Relaxed structures: In0.3125Ga0.6875As/In0.1875Al0.8125As0.125P0.875 on In0.25Ga0.75As(001)

Each layer is strained to the substrate's lattice, and an alloy is one quasirandom cell.

Bulk In0.1875Al0.8125As0.125P0.875, strained in its (001) plane (13 Al, 2 As, 3 In and 14 P atoms), relaxed in r2SCAN+rVV10:
32
Lattice="8.1459 0 0 0 8.1459 0 0 0 10.7023" pbc="T T T"
Al 4.03 0 0.643
Al 0.004 4.078 0.646
In 0.035 8.139 0.625
Al 4.068 4.072 0.66
P 2.03 4.077 1.948
P 6.117 4.079 1.942
P 2.125 8.137 2.083
As 6.019 8.138 2.086
Al 2.01 2.08 3.284
Al 6.144 2.125 3.317
Al 6.102 6.016 3.35
Al 2.05 6.059 3.317
P 0.011 2.142 4.612
As 4.068 2.151 4.629
P 0.009 6.004 4.607
P 4.068 5.99 4.625
Al 0.008 4.079 6.025
In 8.144 8.144 6.022
Al 4.067 4.115 6.067
In 4.074 8.106 6.052
P 2.041 4.082 7.354
P 6.105 4.082 7.353
P 2.028 8.142 7.546
P 6.117 8.142 7.549
Al 2.05 2.088 8.713
Al 6.092 2.083 8.722
Al 2.044 6.062 8.722
Al 6.098 6.067 8.731
P 4.064 2.055 10.044
P 0.004 2.152 9.958
P 0.004 5.993 9.958
P 4.064 6.091 10.046

A superlattice of the two layers (20 Al, 28 As, 15 Ga, 13 In and 20 P atoms), relaxed in r2SCAN:
96
Lattice="8.1459 0 0 0 8.1459 0 0 0 33.5147" pbc="T T T"
In 0.044 4.092 0.726
In 0.036 8.127 0.698
Ga 4.033 4.137 0.808
In 4.045 8.091 0.752
As 6.039 4.173 2.196
As 2.109 4.083 2.334
As 6.13 8.052 2.267
As 2.025 0.001 2.386
Ga 2.052 2.049 3.75
In 6.102 2.056 3.706
Ga 2.039 6.105 3.746
Ga 6.111 6.095 3.69
As 4.1 6.111 5.107
As 8.122 6.098 5.111
As 0.083 2.045 5.208
As 3.996 2.035 5.223
Ga 4.079 4.107 6.537
Ga 8.142 4.101 6.544
Ga 4.079 8.111 6.543
Ga 8.141 8.115 6.549
As 6.108 4.073 7.945
As 2.04 4.171 7.884
As 2.049 8.045 7.905
As 6.096 0.003 7.966
In 2.053 2.047 9.378
Ga 6.092 2.052 9.37
Ga 2.051 6.094 9.354
Ga 6.097 6.097 9.355
As 0.012 6.108 10.697
As 8.044 2.029 10.818
As 4.062 6.033 10.766
As 4.172 2.123 10.888
Ga 4.081 4.117 12.302
In 4.073 8.111 12.346
In 8.144 4.11 12.355
In 0.005 8.099 12.363
As 2.159 4.073 13.834
As 5.99 4.188 13.81
As 6.104 8.03 13.936
As 2.048 0.004 13.977
Ga 2.085 2.08 15.304
In 6.064 2.069 15.321
Ga 2.084 6.068 15.29
Ga 6.056 6.073 15.35
As 0.015 5.98 16.625
As 0.106 2.152 16.721
As 4.048 6.104 16.792
As 3.968 2.032 16.867
In 0.06 8.108 18.126
Al 0.027 4.097 18.171
Al 4.047 4.084 18.205
Al 4.002 8.126 18.219
P 6.123 4.083 19.448
P 2.024 4.099 19.502
P 2.106 8.121 19.648
As 6.037 8.134 19.594
Al 2.003 2.083 20.813
Al 6.15 2.125 20.824
Al 6.106 6.016 20.867
Al 2.044 6.059 20.878
P 0.004 2.144 22.13
As 4.073 2.153 22.138
P 8.144 6.003 22.14
P 4.077 5.99 22.151
In 8.14 0.001 23.539
Al 0.003 4.076 23.542
Al 4.071 4.112 23.583
In 4.078 8.11 23.568
P 2.038 4.081 24.858
P 6.107 4.08 24.864
P 2.027 8.143 25.055
P 6.118 8.143 25.064
Al 2.045 2.09 26.216
Al 6.097 2.085 26.226
Al 2.039 6.059 26.226
Al 6.103 6.064 26.235
P 4.067 2.063 27.526
P 0.001 2.152 27.465
P 0.002 5.994 27.47
P 4.066 6.083 27.532
Al 4.033 0.003 28.798
In 0.028 8.143 28.84
Al 0.001 4.076 28.855
Al 4.072 4.07 28.853
P 2.037 4.071 30.135
P 2.156 -0.001 30.244
P 6.11 4.077 30.151
As 5.984 8.141 30.27
Al 2.036 2.07 31.462
Al 6.121 2.116 31.516
Al 6.077 6.027 31.539
Al 2.072 6.071 31.464
P 0.021 2.047 32.729
P 0.03 6.098 32.69
P 4.041 5.985 32.831
As 4.06 2.162 32.873
